Relaxed point defects in BaGe7N10 (Pc)

Each is one defect in a periodic cell, named by the atoms that it adds and removes. Nearby atoms may have rearranged, and its site needn't be the most stable one. Unless it was free, the lattice is the bulk crystal's, which may come from another functional.

Ba in place of one N atom (Ba5Ge28N39, charge +4, atomic moments summing to 0.7 μB), loosely relaxed in r2SCAN:
72
Lattice="7.248 -7.0675 -0.007 7.248 7.0675 -0.007 -2.8049 0 9.7719" pbc="T T T"
N 10.719 0.783 -0.01
N 7.691 -3.05 0.287
N 7.682 4.475 0.346
Ge 5.908 -2.892 0.815
Ge 5.923 4.486 0.928
Ge 4.283 -0.178 1.266
N 5.714 -1.213 1.45
N 10.123 3.275 1.39
N 12.9 -0.872 1.513
Ge 11.211 -0.231 1.47
N 2.819 2.961 1.474
Ge 8.856 -2.727 1.672
Ge 8.899 4.58 1.698
N 9.557 -1.056 1.855
N 2.51 -0.829 1.892
N 5.762 3.148 2.201
N 5.694 -4.105 2.262
Ge 3.911 -4.458 2.739
Ge 4.09 2.716 2.772
Ba 7.256 -6.179 2.914
N 4.357 0.869 2.941
N 11.021 0.818 3.017
N 7.733 1.112 3.143
N 8.142 -3.235 3.33
Ge 9.244 0.167 3.269
N 8.082 4.338 3.368
Ge 3.058 -0.218 3.496
Ge 7.039 2.738 3.468
Ge 6.331 -3.168 3.776
N 3.636 -3.598 4.328
N 3.629 3.51 4.358
Ge 2.084 -2.707 4.722
Ge 9.278 -2.698 4.675
N 9.409 -0.869 4.808
N 2.644 -0.941 5.024
N 6.218 -4.511 5.142
Ba 6.102 -0.277 5.205
N 6.219 2.838 5.199
Ba 5.398 5.95 5.203
Ge 4.452 -4.42 5.796
Ge 4.456 2.775 5.859
N 8.705 -3.284 6.303
Ge 9.653 0.197 6.308
N 8.717 3.816 6.31
N 11.258 0.999 6.355
Ge 7.465 -4.6 6.531
Ge 2.683 0.207 6.527
N 0.895 0.766 6.543
N 4.188 1.143 6.556
Ge 7.386 2.618 6.597
N 8.011 0.923 6.76
N 4.322 -3.092 7.087
N 4.263 4.192 7.084
Ge 2.61 -2.757 7.658
Ge 2.513 4.42 7.676
N 9.572 -0.845 7.873
N 6.255 -1.102 8.037
N -1 -0.972 7.974
N 2.403 -0.968 7.958
Ge 0.635 -0.268 8.113
N 6.692 -4.315 8.206
Ge 7.811 -0.248 8.237
N 6.597 2.935 8.243
Ge 5.638 -2.757 8.343
Ge 5.57 4.474 8.396
Ba 4.364 -6.174 9.02
N 2.259 -3.745 9.169
N 2.122 3.73 9.313
Ge 7.846 2.598 9.549
N 1.147 0.823 9.559
Ge 0.698 2.595 9.575
Ba 4.661 0.617 9.733

Ge in place of one N atom (Ba4Ge29N39, charge +1), loosely relaxed in r2SCAN:
72
Lattice="7.248 -7.0675 -0.007 7.248 7.0675 -0.007 -2.8049 0 9.7719" pbc="T T T"
N 7.703 -2.892 0.318
N 7.693 4.216 0.366
Ge 5.938 -2.709 0.896
Ge 5.978 4.435 0.995
N 5.78 -1.002 1.434
Ge 4.2 -0.173 1.417
N 10.089 3.077 1.41
N 13.074 -0.831 1.529
Ge 11.347 -0.128 1.511
N 2.838 3.134 1.48
Ge 8.877 -2.58 1.7
Ge 8.953 4.464 1.678
N 2.582 -1.026 1.767
N 9.664 -0.931 1.82
N 5.689 -4.059 2.149
N 5.733 3.068 2.235
Ge 3.996 -4.383 2.775
Ge 4.018 2.687 2.804
N 3.941 0.866 2.986
N 11.09 0.885 3.057
Ge -0.27 0.086 3.164
Ge 2.196 0.095 3.218
N 8.037 -2.889 3.346
Ge 9.314 0.215 3.286
N 7.715 1.018 3.331
N 8.123 4.206 3.326
Ge 6.95 -4.464 3.461
Ge 7.043 2.681 3.504
N 3.635 -3.524 4.334
N 3.609 3.531 4.383
Ge 2.09 -2.595 4.691
Ge 9.273 -2.633 4.695
N 2.624 -0.845 4.804
N 9.642 -0.831 4.81
Ba 5.829 -0.691 4.85
N 6.257 -4.154 5.228
N 6.221 2.878 5.217
Ba 5.388 6.081 5.47
Ge 4.49 -4.268 5.793
Ge 4.457 2.735 5.845
N 8.766 -3.257 6.342
Ge 2.591 0.196 6.334
Ge 9.717 0.275 6.3
N 8.733 3.838 6.289
N 4.127 1.109 6.527
N 11.259 1.193 6.482
Ge 7.455 -4.516 6.57
N 0.821 0.829 6.599
Ge 7.424 2.587 6.57
N 8.009 0.874 6.684
N 4.334 -2.933 7.094
N 4.321 4.093 7.162
Ge 2.596 -2.67 7.646
Ge 2.585 4.442 7.7
N 9.665 -0.82 7.832
N 2.386 -0.878 7.876
N -0.978 -0.974 8.146
N 6.294 -1.005 8.104
Ge 0.649 -0.186 8.189
Ge 7.893 -0.227 8.214
N 6.687 -4.219 8.25
N 6.682 2.887 8.255
Ge 5.641 -2.653 8.378
Ge 5.632 4.423 8.449
N 2.257 -3.531 9.22
Ba 4.295 -6.036 9.264
N 2.1 3.84 9.358
Ba 4.458 0.726 9.511
N 1.153 0.882 9.649
Ge 7.955 2.601 9.565
Ge 0.692 2.656 9.618
N 8.338 0.813 9.693

Ge in place of one N atom (Ba4Ge29N39, charge +3), loosely relaxed in r2SCAN:
72
Lattice="7.248 -7.0675 -0.007 7.248 7.0675 -0.007 -2.8049 0 9.7719" pbc="T T T"
Ba 7.21 0.594 0.006
N 7.644 -2.624 0.326
N 7.734 4.075 0.324
Ge 5.964 4.122 0.823
Ge 5.896 -2.765 0.921
N 10.098 -3.844 1.409
N 10.348 3.368 1.385
Ge 3.867 -0.182 1.521
Ge 11.35 -0.131 1.5
N 5.694 5.881 1.48
Ge 8.958 4.502 1.624
Ge 8.887 -2.491 1.666
N 5.319 -1.229 1.698
N 9.7 -0.882 1.863
N 1.955 -0.717 1.857
N 5.891 -4.242 2.149
N 5.717 2.906 2.182
Ge 4.136 -4.345 2.774
Ge 3.978 2.711 2.772
Ge 6.953 6.199 2.82
N 3.785 0.905 3.047
N 11.171 0.929 3.038
N 7.807 1.054 3.131
N 8.08 -2.783 3.346
Ge 9.404 0.257 3.324
N 8.031 4.26 3.26
Ge 1.98 0.474 3.442
Ge 7.151 -4.397 3.507
Ge 7.021 2.63 3.478
N 3.688 -3.4 4.28
N 3.626 3.549 4.35
Ge 9.344 -2.553 4.683
Ge 2.073 -2.529 4.654
Ba 5.774 -0.639 4.712
N 9.776 -0.772 4.834
N 2.277 -0.722 4.845
N 6.275 -4.453 5.164
N 6.269 2.845 5.185
Ba 5.569 6.411 5.644
Ge 4.488 -4.209 5.77
Ge 4.495 2.754 5.802
N 1.574 -3.272 6.25
N 8.694 -3.161 6.287
Ge 2.612 0.239 6.426
Ge 9.76 0.281 6.353
N 4.185 1.092 6.427
Ge 7.478 2.569 6.544
Ge 7.465 -4.493 6.585
N 11.235 1.304 6.55
N 8.028 0.841 6.663
N 0.893 0.906 6.778
N 4.409 -2.787 6.99
N 4.353 4.147 7.071
Ge 2.659 -2.67 7.62
Ge 2.603 4.426 7.625
N 2.42 -0.889 7.935
N 9.695 -0.841 7.882
N 6.62 -4.179 8.227
N -0.947 -1.012 8.226
Ge 7.931 -0.2 8.235
N 6.752 2.882 8.228
Ge 0.676 -0.227 8.263
Ge 5.639 -2.575 8.376
N 6.35 -0.948 8.42
Ge 5.649 4.371 8.392
N 2.38 -3.606 9.172
N 2.186 3.543 9.175
Ba 4.351 -6.059 9.314
Ge 8.023 2.628 9.539
Ge 0.629 2.611 9.567
N 8.443 0.846 9.712
N 1.014 0.828 9.751

Ge in place of one N atom (Ba4Ge29N39, charge +5), loosely relaxed in r2SCAN:
72
Lattice="7.248 -7.0675 -0.007 7.248 7.0675 -0.007 -2.8049 0 9.7719" pbc="T T T"
N 7.725 -2.804 0.325
N 7.743 4.111 0.318
Ge 6.011 4.256 0.846
Ge 5.929 -2.801 0.937
N 13.044 -0.993 1.428
Ge 4.268 -0.007 1.441
N 10.345 3.362 1.385
Ge 11.352 -0.111 1.495
Ge 8.973 -2.655 1.64
Ge 8.946 4.422 1.664
N 5.468 -1.232 1.763
N 1.866 -0.766 1.825
N 9.802 -1.069 1.873
N 5.783 -4.238 2.152
N 5.708 3.024 2.159
Ge 0.056 -0.521 2.32
Ge 3.975 2.863 2.71
Ge 4.042 -4.4 2.787
N 7.866 1.207 2.824
N 3.83 1.04 2.935
N 11.107 0.861 3.045
Ge 9.307 0.214 3.229
N 8.253 -3.146 3.264
N 8.013 4.345 3.319
Ge 2.273 0.221 3.439
N 0.479 0.887 3.408
Ge 6.965 -4.441 3.527
Ge 7.028 2.669 3.454
N 3.577 -3.556 4.323
N 3.732 3.713 4.309
Ge 2.085 -2.555 4.697
Ge 9.329 -2.601 4.667
N 9.298 -0.778 4.785
N 2.656 -0.803 4.884
Ba 5.898 -0.583 5.075
N 6.278 -4.246 5.231
N 6.271 2.744 5.165
Ba 5.781 6.33 5.434
Ge 4.482 -4.264 5.775
Ge 4.504 2.815 5.791
N 8.831 -3.304 6.279
N 1.432 -3.074 6.314
Ge 9.753 0.259 6.266
N 11.324 1.139 6.361
Ge 2.632 0.264 6.453
N 4.148 1.202 6.499
Ge 7.496 -4.506 6.602
Ge 7.467 2.635 6.56
N 0.851 0.841 6.686
N 8.116 0.969 6.727
N 4.343 -2.915 7.06
N 4.371 4.207 7.068
Ge 2.618 4.46 7.623
Ge 2.621 -2.619 7.657
N 9.669 -0.814 7.822
N 6.306 -0.96 8.024
N 2.449 -0.826 7.997
N -0.962 -0.931 8.205
Ge 0.669 -0.188 8.249
Ge 7.914 -0.193 8.185
N 6.709 2.919 8.237
N 6.683 -4.17 8.269
Ge 5.648 -2.594 8.338
Ge 5.662 4.451 8.391
Ba 4.325 -5.944 9.047
N 2.351 -3.58 9.195
N 2.095 3.789 9.269
Ba 4.631 0.812 9.529
Ge 7.997 2.641 9.531
N 8.24 0.825 9.721
N 1.071 0.941 9.722
Ge 0.642 2.737 9.68

Ge in place of one N atom (Ba4Ge29N39, charge -1), loosely relaxed in r2SCAN:
72
Lattice="7.248 -7.0675 -0.007 7.248 7.0675 -0.007 -2.8049 0 9.7719" pbc="T T T"
N 7.677 -2.925 0.338
N 7.702 4.523 0.299
Ge 5.917 -2.628 0.935
Ge 5.925 4.276 0.87
N 5.829 -0.86 1.291
N 10.288 -3.68 1.401
Ge 11.234 -0.213 1.418
N 9.912 3.006 1.44
N 12.681 -1.215 1.502
Ge 4.193 -0.159 1.46
Ge 8.869 -2.53 1.686
N 9.458 -0.792 1.717
Ge 8.906 4.537 1.708
N 2.785 -1.181 2.099
N 5.849 2.891 2.128
N 5.551 -3.672 2.408
Ge 0.119 0.633 2.743
Ge 4.103 2.704 2.743
Ge 3.913 -4.382 2.786
N 4.035 0.9 3.014
N 11.121 0.861 2.961
Ge 9.344 0.239 3.294
N 8.065 -2.733 3.356
Ge 2.294 0.169 3.38
N 8.071 4.271 3.368
Ge 6.948 -4.281 3.509
Ge 7.085 2.678 3.503
N 7.778 1.031 3.559
N 3.704 3.576 4.306
N 3.402 -3.792 4.433
Ge 9.361 -2.604 4.646
Ge 2.079 -2.573 4.734
N 9.783 -0.824 4.787
N 2.772 -0.875 4.913
Ba 5.871 -0.655 4.851
Ba 5.605 6.112 4.941
N 6.262 2.866 5.205
N 6.203 -3.977 5.279
Ge 4.504 2.779 5.798
Ge 4.46 -4.309 5.854
N 8.82 -3.285 6.247
Ge 9.837 0.204 6.328
N 1.4 -3.11 6.365
Ge 2.634 0.246 6.381
Ge 7.449 -4.465 6.532
N 11.402 1.086 6.484
N 4.173 1.164 6.509
Ge 7.459 2.576 6.567
N 0.886 0.915 6.659
N 8.124 0.883 6.679
N 4.357 4.174 7.05
N 4.248 -2.977 7.159
Ge 2.623 4.341 7.639
Ge 2.537 -2.605 7.714
N 9.627 -0.928 7.848
N -0.902 -1.033 7.926
N 2.421 -0.791 7.944
N 6.286 -1.006 8.079
N 6.708 -4.146 8.216
Ge 0.64 -0.168 8.174
Ge 7.899 -0.222 8.182
N 6.644 2.841 8.24
Ge 5.657 4.438 8.35
Ge 5.593 -2.652 8.388
N 2.353 3.364 9.17
Ba 4.426 -6.427 9.29
N 2.091 -3.364 9.321
Ba 4.536 0.804 9.507
N 8.358 0.84 9.647
Ge 0.679 2.625 9.574
Ge 7.884 2.61 9.599
N 0.726 0.805 9.76

Ge in place of one N atom (Ba4Ge29N39, charge -3), loosely relaxed in r2SCAN:
72
Lattice="7.248 -7.0675 -0.007 7.248 7.0675 -0.007 -2.8049 0 9.7719" pbc="T T T"
N 3.458 0.815 -0.004
N 7.708 4.341 0.311
N 7.637 -2.879 0.373
Ge 5.861 -2.583 0.941
Ge 5.933 4.202 0.862
N 12.73 -1.212 1.272
N 5.734 -0.821 1.255
N 10.292 -3.667 1.422
Ge 11.262 -0.249 1.405
Ge 4.061 -0.18 1.49
N 9.939 2.95 1.456
Ge 8.852 -2.543 1.712
N 9.498 -0.83 1.743
Ge 8.928 4.498 1.715
N 2.636 -1.132 2.045
N 5.83 2.871 2.156
N 5.518 -3.616 2.446
Ge 3.928 -4.443 2.807
Ge 0.125 0.623 2.759
Ge 4.089 2.682 2.772
N 11.169 0.797 2.957
N 4.012 0.891 3.035
Ge 9.37 0.211 3.307
N 8.069 -2.757 3.387
N 8.069 4.198 3.358
Ge 6.905 -4.303 3.534
N 7.773 0.963 3.536
Ge 7.092 2.617 3.504
Ge 2.268 0.371 3.712
N 3.748 3.589 4.333
N 3.296 -4.025 4.471
Ge 2.1 -2.645 4.704
Ge 9.378 -2.637 4.669
N 9.817 -0.85 4.805
N 2.898 -1.053 4.898
Ba 5.784 -0.698 4.923
Ba 5.739 6.156 5.104
N 6.283 2.831 5.208
N 6.147 -3.88 5.306
Ge 4.528 2.729 5.82
Ge 4.428 -4.321 5.898
Ge 2.55 0.475 6.102
N 8.799 -3.316 6.263
Ge 9.863 0.181 6.342
N 1.383 -3.117 6.355
Ge 7.369 -4.448 6.56
N 0.623 0.888 6.648
N 4.237 1.143 6.62
N 11.425 1.067 6.566
Ge 7.479 2.551 6.575
N 8.15 0.859 6.683
N 4.36 4.151 7.059
N 4.213 -2.962 7.186
Ge 2.62 4.301 7.645
Ge 2.496 -2.488 7.682
N 9.622 -0.965 7.844
N 2.379 -0.675 7.824
N -0.899 -1.108 7.991
N 6.277 -0.979 8.104
Ge 0.62 -0.15 8.168
Ge 7.907 -0.229 8.196
N 6.656 2.78 8.247
N 6.686 -4.066 8.254
Ge 5.55 -2.612 8.422
Ge 5.661 4.364 8.373
N 2.349 3.296 9.161
N 2.069 -3.311 9.294
Ba 4.462 -6.543 9.36
Ba 4.388 0.814 9.403
N 8.401 0.837 9.649
Ge 0.646 2.623 9.592
Ge 7.911 2.605 9.604

Ge in place of one N atom (Ba4Ge29N39, charge +2, atomic moments summing to 0.7 μB), loosely relaxed in r2SCAN:
72
Lattice="7.248 -7.0675 -0.007 7.248 7.0675 -0.007 -2.8049 0 9.7719" pbc="T T T"
N 7.669 -2.695 0.318
N 7.722 4.04 0.333
Ge 5.923 -2.749 0.932
Ge 5.961 4.172 0.853
N 10.091 -3.841 1.413
N 10.315 3.293 1.394
Ge 3.984 -0.184 1.502
Ge 11.371 -0.146 1.507
N 5.745 5.937 1.475
Ge 8.972 4.495 1.604
Ge 8.885 -2.484 1.674
N 5.498 -1.145 1.658
N 2.241 -0.834 1.737
N 9.696 -0.868 1.846
N 5.88 -4.216 2.147
N 5.699 2.921 2.191
Ge 4.14 -4.358 2.774
Ge 3.954 2.698 2.782
N 3.734 0.902 3.026
N 11.181 0.915 3.041
N 7.81 1.073 3.147
Ge 6.791 6.09 3.079
N 8.032 4.276 3.246
N 8.055 -2.742 3.343
Ge 1.904 0.292 3.27
Ge 9.403 0.264 3.313
Ge 7.18 -4.429 3.496
Ge 7.013 2.645 3.471
N 3.671 -3.423 4.279
N 3.62 3.576 4.347
Ge 2.069 -2.546 4.652
Ge 9.323 -2.541 4.676
Ba 5.753 -0.645 4.696
N 2.339 -0.751 4.79
N 9.747 -0.756 4.836
N 6.26 -4.379 5.173
N 6.257 2.834 5.183
Ge 4.487 -4.192 5.776
Ge 4.478 2.764 5.793
Ba 5.479 6.462 5.759
N 8.797 3.801 6.248
N 8.712 -3.182 6.288
Ge 9.734 0.308 6.347
Ge 2.581 0.234 6.36
N 4.14 1.117 6.439
Ge 7.462 2.566 6.546
Ge 7.456 -4.496 6.574
N 11.176 1.364 6.605
N 8.002 0.838 6.673
N 0.843 0.873 6.727
N 4.404 -2.776 6.999
N 4.361 4.143 7.088
Ge 2.652 -2.665 7.618
Ge 2.604 4.434 7.627
N 2.414 -0.881 7.89
N 9.701 -0.831 7.862
N 6.633 -4.193 8.231
Ge 7.934 -0.211 8.244
N 6.747 2.871 8.236
N -0.927 -1.022 8.289
Ge 0.689 -0.21 8.268
Ge 5.646 -2.592 8.377
N 6.35 -0.959 8.387
Ge 5.65 4.362 8.421
N 2.361 -3.571 9.185
N 2.164 3.622 9.203
Ba 4.299 -6.052 9.404
Ge 8.028 2.618 9.545
Ge 0.647 2.625 9.577
Ba 4.413 0.618 9.714
N 8.463 0.838 9.711
N 1.12 0.86 9.725

Ge in place of one N atom (Ba4Ge29N39, charge +4, atomic moments summing to 0.7 μB), loosely relaxed in r2SCAN:
72
Lattice="7.248 -7.0675 -0.007 7.248 7.0675 -0.007 -2.8049 0 9.7719" pbc="T T T"
N 7.681 -2.647 0.295
N 7.74 4.079 0.341
Ge 5.921 -2.729 0.926
Ge 5.996 4.191 0.858
N 10.326 3.329 1.39
N 5.8 6.026 1.436
Ge 9.089 -2.764 1.508
Ge 11.367 -0.151 1.481
Ge 4.261 0.106 1.456
Ge 8.94 4.407 1.685
N 5.401 -1.181 1.765
N 9.826 -1.111 1.841
N 1.841 -0.78 1.841
N 5.786 -4.18 2.14
N 5.748 2.958 2.183
Ge 0.041 -0.543 2.329
Ge 4.051 -4.416 2.779
N 7.898 1.169 2.82
Ge 4.001 2.941 2.787
N 11.131 0.839 3.025
N 3.816 1.078 2.99
N 8.37 -3.226 3.195
Ge 9.332 0.16 3.198
N 8.014 4.318 3.341
Ge 2.257 0.236 3.437
N 0.445 0.877 3.41
Ge 6.993 -4.413 3.489
Ge 7.059 2.625 3.465
N 3.549 -3.585 4.316
N 3.843 3.781 4.414
Ge 9.378 -2.629 4.642
Ge 2.083 -2.551 4.704
N 9.303 -0.8 4.773
N 2.623 -0.792 4.892
Ba 5.875 -0.557 5.051
N 6.282 -4.174 5.185
N 6.289 2.652 5.181
Ba 5.796 6.272 5.454
Ge 4.49 -4.25 5.763
Ge 4.529 2.798 5.845
Ge 9.79 0.238 6.244
N 8.858 -3.33 6.258
N 1.396 -3.039 6.319
N 11.359 1.138 6.348
Ge 2.6 0.277 6.465
N 4.133 1.183 6.529
Ge 7.476 -4.482 6.567
Ge 7.486 2.625 6.571
N 0.816 0.855 6.69
N 8.182 0.983 6.739
N 4.297 -2.863 7.014
N 4.387 4.172 7.131
Ge 2.618 4.424 7.637
Ge 2.585 -2.585 7.661
N 9.693 -0.84 7.799
N 6.33 -0.946 7.975
N 2.413 -0.792 8.024
N 6.61 -4.144 8.178
N -0.966 -0.942 8.227
Ge 7.945 -0.201 8.169
N 6.719 2.897 8.248
Ge 5.599 -2.557 8.302
Ge 0.637 -0.132 8.286
Ge 5.672 4.435 8.432
Ba 4.306 -5.95 9.047
N 2.337 -3.55 9.199
N 2.057 3.766 9.278
Ge 8.011 2.627 9.537
Ba 4.652 0.742 9.573
N 8.311 0.812 9.706
Ge 0.478 2.845 9.678
N 0.943 1.022 9.754

Ge in place of one N atom (Ba4Ge29N39, charge -2, atomic moments summing to 0.6 μB), loosely relaxed in r2SCAN:
72
Lattice="7.248 -7.0675 -0.007 7.248 7.0675 -0.007 -2.8049 0 9.7719" pbc="T T T"
N 7.71 4.401 0.318
N 7.653 -2.904 0.364
Ge 5.885 -2.608 0.943
Ge 5.93 4.224 0.868
N 5.765 -0.839 1.243
N 12.733 -1.195 1.31
N 10.293 -3.677 1.416
Ge 11.255 -0.24 1.413
Ge 4.116 -0.168 1.474
N 9.939 2.991 1.462
Ge 8.861 -2.543 1.705
N 9.492 -0.825 1.743
Ge 8.912 4.515 1.73
N 2.693 -1.137 2.096
N 5.831 2.878 2.151
N 5.524 -3.608 2.458
Ge 3.927 -4.421 2.808
Ge 0.095 0.631 2.785
Ge 4.09 2.684 2.765
N 11.155 0.819 2.96
N 4.026 0.886 3.028
Ge 9.363 0.22 3.306
N 8.075 -2.746 3.379
N 8.061 4.222 3.376
Ge 6.918 -4.274 3.538
Ge 2.273 0.229 3.526
N 7.775 0.982 3.543
Ge 7.084 2.631 3.507
N 3.733 3.584 4.324
N 3.331 -3.946 4.467
Ge 2.076 -2.641 4.736
Ge 9.375 -2.623 4.667
N 9.808 -0.84 4.804
N 2.825 -0.993 4.91
Ba 5.834 -0.679 4.913
Ba 5.669 6.122 5.085
N 6.268 2.818 5.212
N 6.163 -3.906 5.305
Ge 4.508 2.74 5.813
Ge 4.44 -4.322 5.894
Ge 2.543 0.361 6.209
N 8.816 -3.317 6.258
Ge 9.852 0.183 6.346
N 1.374 -3.124 6.376
Ge 7.397 -4.447 6.549
N 11.416 1.069 6.543
N 0.713 0.896 6.642
N 4.184 1.137 6.563
Ge 7.461 2.546 6.582
N 8.137 0.859 6.686
N 4.353 4.143 7.067
N 4.219 -2.968 7.181
Ge 2.505 -2.538 7.705
Ge 2.617 4.308 7.651
N 9.615 -0.961 7.851
N 2.382 -0.723 7.858
N -0.908 -1.088 7.975
N 6.27 -0.989 8.094
N 6.695 -4.095 8.24
Ge 0.616 -0.163 8.169
Ge 7.899 -0.231 8.197
N 6.642 2.792 8.253
Ge 5.563 -2.629 8.411
Ge 5.654 4.382 8.372
N 2.352 3.306 9.17
Ba 4.425 -6.523 9.318
N 2.067 -3.329 9.315
Ba 4.43 0.818 9.41
Ge 0.655 2.619 9.585
Ge 7.893 2.603 9.611
N 8.378 0.837 9.654
N 0.663 0.804 9.764

Ge in place of one Ba atom (Ba3Ge29N40, charge +1, atomic moments summing to 0.7 μB), loosely relaxed in r2SCAN:
72
Lattice="7.248 -7.0675 -0.007 7.248 7.0675 -0.007 -2.8049 0 9.7719" pbc="T T T"
N 7.618 -2.69 0.316
N 7.68 4.248 0.317
Ge 5.877 -2.767 0.937
Ge 5.918 4.224 0.869
N 12.732 -1.08 1.14
N 10.188 -3.74 1.39
N 10.11 3.158 1.424
Ge 4.016 -0.215 1.492
Ge 11.174 -0.213 1.502
Ge 8.829 -2.543 1.663
N 5.531 -1.148 1.684
Ge 8.865 4.493 1.693
N 9.472 -0.843 1.812
N 2.311 -0.909 1.857
N 5.735 -4.183 2.175
N 5.725 2.982 2.217
Ge 4.002 -4.415 2.78
Ge 3.988 2.719 2.772
N 11.058 0.849 3.033
N 3.797 0.917 3.003
N 8.081 -2.895 3.336
Ge 2.11 0.16 3.347
Ge 9.266 0.237 3.346
N 7.669 1.019 3.307
N 8.073 4.21 3.354
Ge 6.965 -4.363 3.515
N 0.444 0.971 3.502
Ge 7.02 2.676 3.517
N 3.658 -3.51 4.325
N 3.646 3.577 4.343
Ge 2.082 -2.625 4.695
Ge 9.316 -2.611 4.681
N 9.603 -0.824 4.839
Ba 5.787 -0.665 4.779
N 2.43 -0.826 4.866
N 6.255 -4.25 5.228
N 6.248 2.848 5.227
Ba 5.825 6.283 5.159
Ge 4.47 -4.305 5.812
Ge 4.484 2.777 5.811
N 8.746 -3.222 6.301
Ge 9.818 0.236 6.344
N 11.376 1.079 6.311
N 8.779 3.776 6.299
Ge 2.615 0.23 6.391
N 4.16 1.127 6.454
Ge 7.458 -4.496 6.593
Ge 7.442 2.557 6.588
N 0.873 0.883 6.691
N 8.092 0.858 6.691
N 4.326 -2.925 7.062
N 4.341 4.171 7.063
Ge 2.6 -2.659 7.657
Ge 2.614 4.342 7.665
N -0.792 -1.183 7.888
N 2.447 -0.857 7.914
N 9.637 -0.888 7.928
N 6.699 -4.138 8.232
N 6.232 -0.98 8.159
Ge 0.659 -0.23 8.212
Ge 7.824 -0.229 8.174
N 6.634 2.776 8.262
Ge 5.587 -2.663 8.387
Ge 5.642 4.39 8.38
N 2.151 -3.421 9.245
N 2.282 3.406 9.195
Ge 10.577 0.172 9.497
Ba 4.319 0.639 9.637
Ge 0.645 2.583 9.577
Ge 7.936 2.619 9.564
N 1.043 0.799 9.717
N 8.472 0.812 9.671
